Monoclinic Y4Te3Se2S2 from first principles

This crystal was built from Y4Te3S4 (C2/m; itself a constructed crystal) by replacing 50% of the S by Se in an ordered pattern.

Structure relaxed by r2SCAN in our DFT code. Also run on that structure: the hybrid HSE06 (VASP). Relaxed separately: PBEsol (our DFT code).

Computing times, on virtual CPUs of a shared AMD EPYC server
Method | k-points | One run
r2SCAN (our DFT code) | 4×4×4 | 1.8 min on 1 CPU
PBEsol (our DFT code) | 4×4×4 | 64 s on 1 CPU
r2SCAN+D3(BJ)-ATM (our DFT code) | 4×4×4 | 54 s on 1 CPU
TM (VASP) | 4×4×4 | not given
HSE06 (VASP) | 2×2×2 | not given
DD-RSH-CAM (VASP) | 2×2×2 | not given
One run is the wall time to compute the 11-atom cell from scratch, at fixed geometry with those k-points, plus any analysis of its bands, orbitals and charges, which differs between methods. One run of DD-RSH-CAM (VASP) leaves out the run for its permittivity.

Spin-orbit coupling is left out of the properties listed below, though the crystal holds Te. The formation energy's elemental references include the S8 molecule.

Band gap (eV): r2SCAN gives 1.74, HSE06 gives 2.21, PBEsol gives 1.27
Formation energy (eV/atom): r2SCAN gives −1.918, PBEsol gives −1.658
Volume per atom (Å³): r2SCAN gives 29.06, PBEsol gives 27.74
Harmonic-mean electron mass (m_e): r2SCAN gives 0.472, PBEsol gives 0.391
Mean electronic permittivity: r2SCAN gives 7.45, PBEsol gives 9.16

In r2SCAN the gap is indirect; the conduction edge is mainly Te p and Y d.

At 0 K, r2SCAN finds a vibration that is very soft or unstable.

The crystal is monoclinic (C2). Its primitive cell in extended XYZ format, in Å:
11
Lattice="3.4447 -6.971 -0.0443 3.4447 6.971 -0.0443 -1.6533 0 6.677" pbc="T T T"
Se 3.445 -2.963 -0.044
Se 2.618 4.093 3.294
S 3.445 3.003 -0.044
S 2.618 -4.022 3.294
Y 3.876 -2.262 4.906
Y 1.368 2.194 1.681
Y 1.361 -2.262 1.682
Y 3.868 2.194 4.908
Te 3.445 6.953 -0.044
Te 1.532 0.021 4.165
Te 3.704 0.021 2.424

Y has 2 S at 2.70 to 2.85, 2 Se at 2.79 to 2.83 and 3 Te at 3.10 to 3.38 Å.